Relaxed structures from a DFT study of one NH3 molecule in organosilicate glass (SiCOH) with two methyl groups to three Si (modelled as Si27C18O45H54)

They can include metastable forms, forms that only their symmetry keeps from distorting, and reference structures, such as a clean host or a free molecule. Many lattices were held, and may come from another functional. Learned potentials proposed many of the starting structures, and made any amorphous part.

A cell of the film (18 C, 54 H, 45 O and 27 Si atoms), relaxed in r2SCAN+rVV10:
144
Lattice="12.0142 -0.9735 0.2358 -0.9962 12.2226 0.3549 0.2379 0.334 12.0871" pbc="T T T"
H 6.137 2.8 0.329
O 0.542 6.096 0.339
H 3.583 1.639 0.576
Si 2.033 5.513 0.578
H 7.815 2.514 0.82
O 4.12 8.77 0.947
Si 11.22 5.435 1.446
H 9.984 9.725 1.399
H 9.245 11.317 1.618
O 7.96 6.021 1.814
H -0.421 8.741 1.969
C 9.76 10.505 2.134
O 10.77 4.084 2.235
O 2.305 5.373 2.16
H 11.402 1.034 2.41
O 5.778 7.349 2.419
C -0.545 7.759 2.435
Si 4.635 8.492 2.441
H 10.706 10.906 2.51
H 9.679 1.358 2.59
Si 7.282 7.011 2.883
H 1.58 9.792 2.94
O 8.128 8.373 3.029
C 10.646 1.42 3.1
H 0.328 7.565 3.067
O 5.21 9.873 3.055
H 10.601 6.834 3.337
H 3.367 2.756 3.372
H 7.365 3.688 3.392
O 3.426 7.975 3.378
H 0.703 11.247 3.443
Si 8.746 9.8 3.498
Si 11.022 3.161 3.557
H 7.641 1.965 3.716
Si 2.073 4.839 3.677
C 1.5 10.553 3.722
H 2.442 11.11 3.735
O 0.555 4.29 3.804
H 5.763 0.326 3.892
O 7.508 10.774 3.944
H 10.61 0.765 3.976
H 4.347 4.107 3.967
H 1.08 2.02 4.099
C 3.377 3.604 4.063
C 7.39 2.926 4.177
O 7.258 6.211 4.279
Si 5.977 10.423 4.386
H 0.611 0.366 4.524
H 6.384 2.839 4.6
C 6.076 -0.343 4.698
O 2.226 6.094 4.711
H 2.26 0.921 4.844
C 1.212 1.229 4.835
O 10.074 3.664 4.776
O 9.67 9.55 4.811
Si 3.082 7.445 4.871
H 3.29 3.228 5.086
H 6.687 0.231 5.4
O -0.303 9.071 5.394
Si 1.166 9.767 5.357
Si 8.628 3.37 5.469
O 6.044 9.222 5.495
O 2.242 8.58 5.646
H 4.181 11.545 5.586
O 9.329 7.061 5.688
O 4.432 7.165 5.728
Si 7.937 6.249 5.75
Si 10.154 8.436 5.877
O 8.189 4.743 6.246
Si 0.631 1.714 6.509
Si 5.621 7.998 6.459
H 7.79 11.263 6.534
O 8.728 2.19 6.57
O 1.28 10.851 6.552
O 11.044 0.977 6.694
H 5.004 4.852 6.75
O 6.885 7.011 6.715
O 1.352 3.071 7.063
H 5.731 3.307 7.215
H 1.222 6.189 7.299
Si 9.562 1.035 7.359
O 9.952 9.034 7.358
O 0.961 0.499 7.546
H 4.006 3.594 7.49
C 4.994 4.063 7.508
C 7.739 11.625 7.566
H 2.876 5.755 7.734
O 5.172 8.514 7.922
H 6.69 11.65 7.879
H 3.983 0.292 8.049
Si 0.873 11.379 8.043
C 1.838 5.718 8.073
H 8.267 10.892 8.182
H 11.128 6.35 8.263
Si 1.234 4.011 8.396
O -0.029 10.251 8.796
O 9.672 1.429 8.933
Si 10.493 8.641 8.855
H 1.752 6.323 8.984
H 9.529 6.391 9.006
C 2.424 11.748 8.952
O 11.694 3.129 9.083
C 10.539 6.816 9.061
H 3.063 10.865 9.057
Si 5.446 4.679 9.191
O 5.362 6.296 9.33
Si 5.554 7.89 9.383
O 6.947 4.149 9.509
O 2.077 3.264 9.58
O 7.078 8.28 9.745
Si 10.45 2.485 9.899
O 9.482 9.372 9.897
H 2.205 12.147 9.944
H 10.975 6.51 10.017
O 9.438 3.696 10.266
O 4.475 4.069 10.347
O 4.558 8.573 10.456
H 1.485 9.085 10.596
H 7.159 11.308 10.555
Si 8.118 9.063 10.724
Si 3.077 3.425 10.848
Si 7.949 4.062 10.778
H 4.073 1.184 11.105
H 11.63 0.753 11.181
C 11.022 1.63 11.427
O 7.986 5.564 11.401
C 7.4 10.622 11.374
C 2.018 9.376 11.506
H 2.211 10.452 11.457
H 7.312 1.84 11.648
C 3.378 1.807 11.675
Si 3.586 8.457 11.748
H 2.447 1.248 11.816
O 2.395 4.416 11.945
H 6.485 10.428 11.944
H 10.165 1.297 12.021
H 11.62 2.308 12.046
O 3.341 6.874 12.031
O 8.52 8.075 11.959
H 8.114 11.13 12.029
C 7.369 2.857 12.05
O 10.339 6.181 12.432
Si 8.767 6.543 12.395
H 1.353 9.197 12.356

A cell of the film with one added NH3 (18 C, 57 H, 1 N, 45 O and 27 Si atoms), relaxed in r2SCAN+rVV10:
148
Lattice="12.579 0.0609 0.2249 0.062 11.8359 0.0011 0.2299 -0.0009 12.4264" pbc="T T T"
O 0.964 9.654 0.167
H 7.368 8.206 0.343
O 8.196 11.203 0.299
O 12.007 0.086 0.428
H 2.945 4.265 0.385
C 6.513 8.888 0.419
Si 2.518 9.223 0.355
Si 4.382 11.774 0.499
H 8.94 5.871 0.68
O 3.381 10.539 0.744
Si 2.21 2.011 1.019
H 5.747 8.404 1.033
O 3.67 1.304 1.074
H 11.631 2.99 1.232
C 2.378 3.824 1.209
H 6.025 6.166 1.153
H 10.577 6.298 1.215
C 10.857 9.456 1.188
Si 7.033 10.482 1.185
Si 12.353 10.504 1.159
H 1.394 4.303 1.252
H 5.553 4.467 1.322
O 5.772 11.513 1.276
H 9.944 4.671 1.502
C 9.678 5.731 1.478
H 2.231 7.03 1.458
H 9.991 10.025 1.533
H 4.392 5.749 1.687
C 2.661 8.002 1.725
C 5.443 5.466 1.76
H 11 8.594 1.847
H 3.698 7.845 2.034
H 2.901 4.042 2.144
O 1.254 1.436 2.188
H 9.042 1.848 2.493
O 0.272 10.821 2.452
H 2.119 8.381 2.599
O 7.625 10.255 2.679
O 8.503 7.792 3.03
Si 8.98 6.243 3.101
Si 0.47 0.417 3.156
O 7.695 5.297 3.454
Si 6.064 5.429 3.488
C 8.864 1.691 3.564
H 8.469 0.678 3.679
O 11.646 1.172 3.774
Si 8.209 9.214 3.782
H 8.094 2.404 3.876
H 2.849 5.4 3.871
H 10.531 10.051 3.855
H 1.094 5.387 4.16
O 5.436 4.155 4.274
O 10.08 6.07 4.298
O 5.676 6.779 4.332
O 1.38 0.154 4.468
Si 10.424 1.964 4.486
O 10.797 3.557 4.523
C 2.075 5.429 4.643
C 9.736 9.85 4.578
O 7.054 8.955 4.912
H 4.965 1.28 5.125
H 2.162 6.397 5.149
O 1.95 2.611 5.197
H 9.555 10.762 5.152
H 10.101 9.084 5.272
Si 10.354 4.877 5.362
H 6.657 1.629 5.515
Si 6.389 7.615 5.531
Si 1.605 1.127 5.738
C 5.621 1.809 5.823
Si 5.306 3.612 5.816
Si 2.288 4.07 5.863
O 10.328 1.472 6.046
O 9.019 4.55 6.222
O 7.554 6.72 6.215
O 3.827 4.013 6.4
O 11.564 5.308 6.356
H 7.396 11.049 6.436
O 0.259 1.117 6.616
O 2.797 0.583 6.675
O 6.41 4.381 6.732
O 5.295 7.985 6.651
H 5.489 1.37 6.814
H 11.729 9.363 6.786
H 12.738 7.917 6.899
Si 7.748 5.272 6.953
O 1.252 4.269 7.117
O 4.09 10.206 7.245
H 8.435 0.269 7.343
Si 11.36 1.614 7.288
H 8.775 10.357 7.305
C 8.001 11.131 7.345
C 12.125 8.613 7.481
Si 12.241 4.557 7.651
O 11.446 3.135 7.822
O 1.534 10.463 7.828
Si 2.946 11.223 7.76
H 11.28 8.063 7.905
Si 4.862 8.932 7.878
O 10.839 0.61 8.438
Si 0.506 9.433 8.545
C 8.043 5.49 8.749
O 6.141 9.469 8.717
H 4.178 2.901 8.84
Si 6.948 10.891 8.818
H 8.785 6.274 8.939
O 3.889 8.102 8.852
O 5.843 0.303 8.952
H 8.389 4.558 9.208
C 12.04 5.494 9.211
H 7.113 5.79 9.246
H 12.622 6.417 9.227
O 3.316 11.797 9.226
H 2.456 5.477 9.431
H 10.991 5.755 9.382
O 1.338 8.426 9.515
O 12.06 10.373 9.692
Si 4.555 0.714 9.866
C 4.311 2.533 9.864
Si 11.425 11.85 9.852
H 12.38 4.866 10.041
Si 2.781 7.849 10.012
H 7.963 2.076 10.1
N 9.726 8.149 10.233
O 7.812 10.81 10.196
H 5.161 3.064 10.304
C 2.679 6.044 10.341
H 8.847 8.661 10.317
H 10.467 8.843 10.333
O 12.459 1.056 10.443
H 3.406 2.789 10.424
H 3.641 5.688 10.727
O 10.181 11.725 10.862
H 9.787 7.53 11.04
C 7.945 1.702 11.13
H 1.908 5.814 11.084
Si 8.605 11.796 11.225
O 4.835 0.106 11.345
O 3.259 8.642 11.351
H 6.921 1.78 11.504
H 8.57 2.362 11.741
H 6.332 9.038 11.841
Si 12.71 1.39 12.018
O 1.724 1.612 12.022
H 11.976 3.756 12.062
H 10.648 2.643 12.418
C 11.713 2.831 12.584
H 10.859 9.092 12.607

A cell of the film with one added NH3 (18 C, 57 H, 1 N, 45 O and 27 Si atoms), relaxed in r2SCAN+rVV10:
148
Lattice="12.579 0.0609 0.2249 0.062 11.8359 0.0011 0.2299 -0.0009 12.4264" pbc="T T T"
O 0.98 9.701 0.135
H 7.349 8.21 0.329
O 8.2 11.204 0.305
O 11.999 0.116 0.413
H 2.952 4.271 0.391
C 6.499 8.894 0.422
Si 2.519 9.232 0.364
Si 4.384 11.778 0.496
H 9.051 5.935 0.684
O 3.393 10.541 0.756
Si 2.21 2.016 1.009
O 3.669 1.306 1.073
H 6.037 6.159 1.15
H 5.74 8.416 1.051
C 10.868 9.445 1.097
Si 12.346 10.521 1.118
H 11.622 3.008 1.209
C 2.382 3.826 1.212
Si 7.031 10.482 1.181
H 1.4 4.308 1.255
H 5.507 4.478 1.331
H 10.681 6.221 1.313
O 5.778 11.53 1.274
H 2.273 7.014 1.42
H 9.982 9.984 1.436
H 9.912 4.644 1.535
C 9.729 5.723 1.517
H 4.397 5.807 1.701
C 2.613 8.007 1.734
H 11.018 8.571 1.738
C 5.437 5.482 1.764
H 2.905 4.039 2.148
O 1.246 1.433 2.17
H 3.622 7.933 2.151
O 0.236 10.826 2.426
H 9.043 1.883 2.489
H 1.971 8.34 2.558
O 7.61 10.26 2.684
O 8.521 7.801 3.033
Si 0.45 0.419 3.131
Si 8.994 6.25 3.116
O 7.7 5.308 3.45
Si 6.069 5.444 3.487
H 5.01 10.754 3.472
C 8.859 1.714 3.557
H 8.462 0.7 3.659
O 11.641 1.19 3.768
Si 8.222 9.224 3.779
H 10.532 10.086 3.797
H 3.413 10.622 3.798
H 8.091 2.426 3.875
H 2.843 5.401 3.869
N 4.32 10.183 3.96
H 1.087 5.369 4.148
O 5.45 4.168 4.282
O 10.07 6.079 4.339
O 5.684 6.792 4.33
O 1.371 0.139 4.437
Si 10.417 1.971 4.489
O 10.792 3.562 4.55
C 9.759 9.877 4.54
C 2.065 5.416 4.637
O 7.095 8.963 4.935
H 4.508 10.291 4.957
H 4.955 1.288 5.109
H 2.143 6.383 5.149
H 9.582 10.787 5.121
O 1.952 2.592 5.18
H 10.152 9.114 5.223
Si 10.343 4.879 5.391
H 6.651 1.622 5.497
Si 6.388 7.632 5.524
Si 1.598 1.108 5.714
C 5.618 1.807 5.809
Si 5.306 3.613 5.816
Si 2.284 4.052 5.85
O 10.318 1.456 6.041
O 9.006 4.545 6.247
O 7.541 6.718 6.215
O 3.821 4.001 6.392
O 11.545 5.305 6.398
H 7.386 11.053 6.436
O 2.788 0.552 6.647
O 0.252 1.094 6.589
O 5.303 8.004 6.653
H 5.485 1.363 6.798
O 6.398 4.375 6.756
H 11.694 9.372 6.847
H 12.727 7.94 6.916
Si 7.731 5.277 6.958
O 1.249 4.239 7.106
H 8.418 0.285 7.335
Si 11.357 1.584 7.279
O 4.094 10.209 7.259
H 8.781 10.38 7.291
C 7.997 11.141 7.34
C 12.115 8.617 7.52
Si 12.244 4.522 7.662
O 11.446 3.103 7.822
O 1.535 10.45 7.849
Si 2.939 11.222 7.765
H 11.285 8.04 7.938
Si 4.871 8.934 7.891
O 10.848 0.572 8.427
Si 0.508 9.43 8.585
O 6.148 9.476 8.726
H 4.195 2.917 8.843
C 8.032 5.53 8.754
Si 6.957 10.897 8.825
O 5.844 0.305 8.95
H 8.817 6.277 8.912
O 3.899 8.103 8.863
H 8.336 4.6 9.245
C 12.074 5.424 9.249
H 7.123 5.896 9.243
O 3.313 11.825 9.216
H 12.584 6.389 9.252
H 2.494 5.474 9.442
H 11.02 5.579 9.499
O 1.349 8.41 9.532
O 12.073 10.373 9.732
Si 4.559 0.724 9.862
C 4.328 2.545 9.866
Si 11.429 11.847 9.859
H 12.518 4.81 10.04
Si 2.797 7.847 10.03
H 7.961 2.103 10.138
O 7.825 10.831 10.197
H 5.183 3.069 10.305
O 12.463 1.071 10.424
H 3.426 2.806 10.429
C 2.712 6.039 10.355
H 3.677 5.692 10.739
O 10.185 11.762 10.871
H 1.945 5.8 11.099
C 7.938 1.713 11.162
Si 8.609 11.808 11.234
O 4.829 0.109 11.34
O 3.274 8.643 11.365
H 6.91 1.78 11.53
H 8.554 2.365 11.789
H 6.305 9.046 11.849
Si 12.714 1.412 11.998
O 1.73 1.626 12.007
H 12.022 3.792 12.055
H 10.665 2.701 12.358
H 10.909 9.099 12.502
C 11.729 2.865 12.555

A cell of the film with one added NH3 (18 C, 57 H, 1 N, 45 O and 27 Si atoms), relaxed in r2SCAN+rVV10:
148
Lattice="12.579 0.0609 0.2249 0.062 11.8359 0.0011 0.2299 -0.0009 12.4264" pbc="T T T"
O 0.995 9.946 0.059
H 3.028 4.152 0.335
Si 2.448 9.255 0.283
O 8.233 11.157 0.34
H 7.362 8.18 0.417
O 11.857 0.206 0.529
C 6.514 8.868 0.502
Si 4.381 11.696 0.567
H 9.022 5.926 0.696
O 3.488 10.377 0.822
Si 2.18 1.948 1.041
H 11.483 3.061 0.981
C 2.411 3.761 1.148
H 1.44 4.267 1.124
H 1.876 6.992 1.067
H 5.753 8.404 1.138
C 10.948 9.397 1.126
Si 12.328 10.596 1.144
O 3.6 1.174 1.178
H 5.957 6.16 1.175
Si 7.056 10.47 1.23
H 10.656 6.197 1.321
O 5.803 11.514 1.309
H 5.502 4.459 1.379
C 9.7 5.71 1.529
C 2.324 7.886 1.513
H 10.025 9.849 1.494
H 9.87 4.629 1.552
H 4.335 5.735 1.74
H 11.187 8.529 1.748
C 5.391 5.464 1.801
H 3.312 7.61 1.894
H 2.892 4.007 2.099
O 1.173 1.495 2.223
H 1.711 8.173 2.373
H 8.986 1.796 2.547
O 0.254 10.846 2.454
O 7.659 10.278 2.725
O 8.526 7.81 3.049
Si 8.975 6.253 3.128
Si 0.417 0.443 3.177
O 7.667 5.333 3.466
Si 6.038 5.461 3.519
C 8.804 1.687 3.623
H 8.389 0.687 3.776
O 11.585 1.159 3.823
Si 8.244 9.228 3.813
H 8.049 2.427 3.909
H 2.814 5.361 3.863
H 10.575 10.022 3.883
H 1.061 5.342 4.139
H 2.282 9.62 4.132
H 3.414 8.436 4.199
O 5.434 4.2 4.341
O 5.655 6.834 4.334
O 10.043 6.074 4.353
O 1.345 0.169 4.478
Si 10.37 1.963 4.534
O 10.743 3.555 4.56
C 2.036 5.418 4.631
C 9.776 9.845 4.609
N 2.752 8.969 4.761
O 7.082 8.977 4.937
H 2.108 6.412 5.09
H 4.972 1.307 5.178
O 1.914 2.621 5.224
H 9.61 10.768 5.171
H 10.128 9.082 5.312
Si 10.305 4.872 5.404
H 3.315 9.543 5.386
Si 6.38 7.653 5.54
H 6.652 1.674 5.603
Si 1.573 1.136 5.756
C 5.609 1.845 5.887
Si 5.275 3.646 5.876
Si 2.251 4.088 5.877
O 10.288 1.486 6.098
O 7.518 6.731 6.231
O 8.963 4.548 6.261
O 3.785 4.034 6.431
O 11.504 5.298 6.409
H 0.459 7.948 6.477
H 7.361 11.059 6.491
O 0.228 1.109 6.635
O 5.283 8.058 6.64
H 11.934 9.373 6.574
O 2.774 0.59 6.68
O 6.359 4.416 6.821
H 5.461 1.407 6.878
Si 7.709 5.296 6.99
O 1.219 4.286 7.134
Si 11.335 1.608 7.329
C 12.307 8.604 7.26
O 4.103 10.268 7.318
H 8.756 10.364 7.332
H 8.405 0.27 7.4
C 7.976 11.13 7.394
H 11.468 7.962 7.542
Si 12.213 4.553 7.688
Si 2.941 11.279 7.815
O 11.436 3.124 7.881
Si 4.851 8.955 7.903
O 1.547 10.5 7.91
O 10.814 0.6 8.472
Si 0.506 9.388 8.462
C 8.035 5.574 8.778
O 3.862 8.084 8.817
O 6.124 9.456 8.769
H 8.845 6.298 8.914
Si 6.942 10.872 8.881
O 5.848 0.293 9.036
H 4.352 2.971 8.982
C 12.027 5.494 9.247
H 12.51 6.473 9.211
O 3.246 0.07 9.254
H 8.31 4.645 9.287
H 7.142 5.982 9.264
O 1.293 8.352 9.443
H 2.492 5.45 9.455
H 10.972 5.626 9.503
O 11.956 10.241 9.557
Si 11.416 11.734 9.831
Si 4.568 0.732 9.944
C 4.399 2.561 9.997
Si 2.746 7.838 9.969
H 12.496 4.925 10.055
H 8.044 2.068 10.186
O 7.813 10.774 10.248
O 12.524 0.846 10.443
C 2.694 6.041 10.355
H 3.467 2.832 10.502
H 5.233 3.042 10.516
H 3.663 5.72 10.754
O 10.205 11.64 10.88
H 1.926 5.806 11.099
C 8.003 1.657 11.2
O 3.192 8.706 11.271
Si 8.637 11.74 11.264
O 4.783 0.069 11.409
H 6.972 1.732 11.559
H 8.621 2.283 11.853
H 10.776 2.901 11.909
H 12.298 3.797 11.909
H 6.317 9.008 11.928
Si 12.697 1.356 11.979
O 1.713 1.502 12.05
C 11.789 2.922 12.322
H 10.996 9.055 12.527

A cell of the film with one added NH3 (18 C, 57 H, 1 N, 45 O and 27 Si atoms), relaxed in r2SCAN+rVV10:
148
Lattice="12.579 0.0609 0.2249 0.062 11.8359 0.0011 0.2299 -0.0009 12.4264" pbc="T T T"
H 10.344 2.294 0.212
H 7.532 8.297 0.165
C 6.618 8.895 0.247
C 11.381 2.642 0.259
O 0.93 9.368 0.339
O 8.096 11.34 0.276
O 12.317 11.774 0.257
Si 2.539 9.196 0.397
Si 4.315 11.801 0.429
H 2.902 4.351 0.487
O 3.186 10.67 0.61
H 9.242 5.906 0.749
H 5.88 8.309 0.802
O 3.671 1.368 0.994
Si 2.198 2.058 0.979
C 10.743 9.531 1.022
Si 12.341 10.405 1.118
Si 6.983 10.482 1.107
H 6.063 6.12 1.162
O 5.647 11.409 1.249
H 11.622 2.83 1.311
C 2.346 3.856 1.289
H 5.593 4.422 1.348
H 9.92 10.182 1.32
H 1.357 4.322 1.363
H 10.808 6.248 1.517
C 9.858 5.715 1.634
H 10.071 4.643 1.675
H 4.426 5.706 1.691
H 2.518 7.14 1.744
H 10.768 8.645 1.661
C 5.477 5.425 1.772
C 2.989 8.126 1.825
H 4.066 7.989 1.944
O 1.248 1.382 2.102
H 2.875 4.024 2.231
O 0.137 10.83 2.425
H 9.02 1.968 2.49
O 7.557 10.215 2.605
H 2.621 8.6 2.742
O 8.51 7.782 3.044
Si 0.423 0.424 3.093
Si 9.014 6.245 3.173
C 8.848 1.732 3.546
O 7.719 5.291 3.479
Si 6.088 5.416 3.504
H 0.753 7.404 3.539
H 8.476 0.705 3.593
N 12.438 7.922 3.603
O 11.644 1.26 3.73
Si 8.171 9.223 3.735
H 10.451 10.135 3.74
H 12.574 8.909 3.819
H 8.063 2.405 3.906
H 2.866 5.429 3.949
H 1.102 5.277 4.133
O 5.459 4.151 4.308
O 5.677 6.771 4.329
H 11.789 7.54 4.291
O 1.333 0.133 4.403
Si 10.404 1.985 4.483
O 10.028 6.107 4.456
C 9.684 9.934 4.493
O 10.742 3.582 4.597
C 2.048 5.387 4.673
O 7.034 8.961 4.888
H 9.484 10.857 5.042
H 5.035 1.28 5.135
O 1.925 2.571 5.184
H 2.034 6.343 5.208
H 10.092 9.207 5.206
Si 10.315 4.88 5.473
Si 6.38 7.622 5.522
H 6.71 1.648 5.581
Si 1.576 1.076 5.693
Si 5.312 3.608 5.847
C 5.662 1.812 5.857
Si 2.273 4.014 5.876
O 10.318 1.421 6.019
O 7.548 6.732 6.213
O 3.812 3.963 6.406
O 8.993 4.55 6.354
H 7.371 11.024 6.397
O 11.545 5.294 6.452
O 2.777 0.515 6.608
O 0.241 1.051 6.588
O 5.291 7.977 6.654
H 5.507 1.364 6.84
O 6.37 4.414 6.789
H 11.634 9.342 6.902
Si 7.704 5.31 7.008
H 12.688 7.925 6.957
O 1.244 4.2 7.137
H 8.415 0.259 7.279
Si 11.344 1.544 7.27
O 4.081 10.18 7.254
H 8.77 10.352 7.25
C 7.988 11.118 7.296
C 12.084 8.599 7.571
Si 12.24 4.48 7.701
Si 2.931 11.201 7.741
O 11.433 3.063 7.813
O 1.524 10.432 7.837
Si 4.866 8.919 7.891
H 11.273 8.015 8.017
O 10.821 0.539 8.418
Si 0.502 9.431 8.605
O 6.154 9.465 8.71
H 4.162 2.915 8.779
C 7.952 5.615 8.803
Si 6.957 10.892 8.787
O 5.837 0.296 8.896
O 3.908 8.094 8.885
H 8.783 6.307 8.969
H 7.054 6.069 9.238
O 3.304 11.828 9.184
H 8.161 4.686 9.343
C 12.061 5.351 9.303
H 12.57 6.317 9.326
H 2.473 5.462 9.423
H 11.003 5.505 9.539
O 1.355 8.419 9.549
Si 4.559 0.732 9.81
C 4.332 2.552 9.799
O 12.088 10.393 9.756
Si 11.418 11.858 9.864
H 7.984 2.1 9.962
Si 2.794 7.828 10.04
H 12.492 4.726 10.093
H 5.202 3.079 10.202
O 7.835 10.856 10.154
C 2.695 6.017 10.34
O 12.432 1.125 10.392
H 3.452 2.821 10.392
H 3.659 5.66 10.719
O 10.182 11.772 10.893
C 7.961 1.777 11.008
H 1.927 5.777 11.083
Si 8.589 11.864 11.186
O 4.849 0.133 11.291
H 6.938 1.891 11.378
O 3.268 8.593 11.397
H 8.599 2.454 11.586
H 6.46 9.065 11.663
Si 12.738 1.364 11.978
O 1.716 1.763 11.954
H 11.674 3.592 12.146
H 10.795 9.221 12.412

A cell of the film with one added NH3 (18 C, 57 H, 1 N, 45 O and 27 Si atoms), relaxed in r2SCAN+rVV10:
148
Lattice="12.579 0.0609 0.2249 0.062 11.8359 0.0011 0.2299 -0.0009 12.4264" pbc="T T T"
O 1.042 9.842 0.059
Si 2.535 9.268 0.333
O 11.959 0.17 0.445
H 3.012 4.248 0.381
H 7.383 8.264 0.353
O 8.271 11.239 0.36
C 6.546 8.961 0.461
Si 4.424 11.782 0.528
H 8.866 5.959 0.609
O 3.505 10.484 0.784
Si 2.217 2.015 1.025
O 3.658 1.276 1.117
H 10.537 6.3 1.097
H 5.773 8.479 1.068
C 10.956 9.426 1.085
Si 12.385 10.568 1.1
H 11.608 3.077 1.161
C 2.42 3.825 1.197
H 1.445 4.324 1.218
H 5.982 6.219 1.19
Si 7.085 10.54 1.236
O 5.834 11.589 1.29
H 5.491 4.538 1.363
H 9.838 4.699 1.381
C 9.622 5.771 1.38
H 2.05 7.077 1.379
H 10.052 9.922 1.441
C 2.513 8.02 1.687
H 11.153 8.556 1.719
C 5.41 5.532 1.819
H 4.36 5.828 1.783
H 2.931 4.041 2.139
H 3.522 7.804 2.05
O 1.232 1.478 2.19
O 0.309 10.829 2.406
H 9.042 1.841 2.48
H 1.946 8.416 2.537
O 7.646 10.3 2.742
Si 9.001 6.275 3.033
O 8.55 7.834 3.015
Si 0.478 0.418 3.137
O 7.718 5.347 3.431
Si 6.09 5.462 3.52
C 8.867 1.723 3.556
H 8.44 0.727 3.705
O 11.633 1.116 3.767
H 2.934 5.396 3.839
Si 8.263 9.235 3.805
H 10.573 10.098 3.825
H 8.125 2.471 3.856
H 1.18 5.417 4.124
O 10.141 6.063 4.191
O 5.502 4.164 4.301
O 1.399 0.161 4.445
O 5.727 6.784 4.419
Si 10.442 1.965 4.46
O 10.882 3.544 4.456
C 2.16 5.439 4.61
C 9.806 9.869 4.57
O 7.147 8.941 4.965
H 5.022 1.284 5.14
H 2.266 6.404 5.119
O 2.004 2.617 5.171
H 10.205 9.091 5.231
H 9.633 10.765 5.173
Si 10.398 4.872 5.259
H 6.709 1.634 5.55
Si 6.465 7.619 5.601
Si 1.631 1.139 5.712
C 5.669 1.812 5.846
Si 5.356 3.616 5.838
Si 2.34 4.078 5.832
O 10.338 1.507 6.03
O 9.031 4.517 6.055
O 11.564 5.326 6.298
O 7.615 6.715 6.307
O 3.868 4.017 6.406
H 7.406 11.034 6.508
O 0.278 1.153 6.581
O 2.814 0.588 6.657
H 0.229 7.91 6.666
O 5.379 8.023 6.717
H 5.527 1.373 6.836
O 6.457 4.379 6.771
H 11.794 9.41 6.76
Si 7.84 5.215 6.926
O 1.273 4.294 7.056
Si 11.38 1.645 7.263
O 4.115 10.23 7.277
H 8.489 0.203 7.415
H 8.76 10.283 7.366
C 8.016 11.085 7.416
C 12.173 8.657 7.46
Si 12.264 4.586 7.588
O 11.469 3.171 7.791
H 11.318 8.09 7.84
Si 2.969 11.258 7.772
Si 4.874 8.957 7.924
O 1.557 10.5 7.86
O 10.862 0.653 8.423
Si 0.512 9.476 8.56
C 8.355 5.27 8.689
O 3.857 8.098 8.832
O 6.111 9.495 8.825
H 4.252 2.957 8.882
H 9.024 4.428 8.901
H 8.902 6.195 8.904
Si 6.958 10.899 8.897
O 5.875 0.334 8.99
C 12.094 5.535 9.147
H 12.672 6.46 9.15
O 3.28 0.029 9.222
H 7.516 5.213 9.386
H 2.442 5.49 9.447
H 11.049 5.773 9.359
O 1.327 8.465 9.54
O 12.04 10.403 9.678
Si 11.428 11.887 9.842
Si 4.581 0.756 9.891
C 4.357 2.578 9.905
H 5.514 6.253 9.926
H 12.464 4.907 9.964
Si 2.766 7.868 10.014
H 7.941 2.136 10.199
O 7.814 10.839 10.278
O 12.486 1.071 10.433
H 3.439 2.833 10.445
H 5.198 3.1 10.375
C 2.606 6.067 10.363
H 6.726 7.239 10.359
N 6.071 6.548 10.728
H 3.507 5.679 10.847
O 10.185 11.802 10.853
H 1.763 5.88 11.037
C 7.936 1.735 11.219
H 5.435 7.083 11.32
O 3.293 8.648 11.346
Si 8.625 11.838 11.279
O 4.83 0.129 11.367
H 6.913 1.792 11.602
H 8.552 2.39 11.843
H 6.362 9.157 11.892
Si 12.719 1.435 12.003
O 1.739 1.613 12.025
H 12.117 3.835 12.009
H 10.703 2.803 12.254
C 11.762 2.926 12.504
H 10.996 9.079 12.489
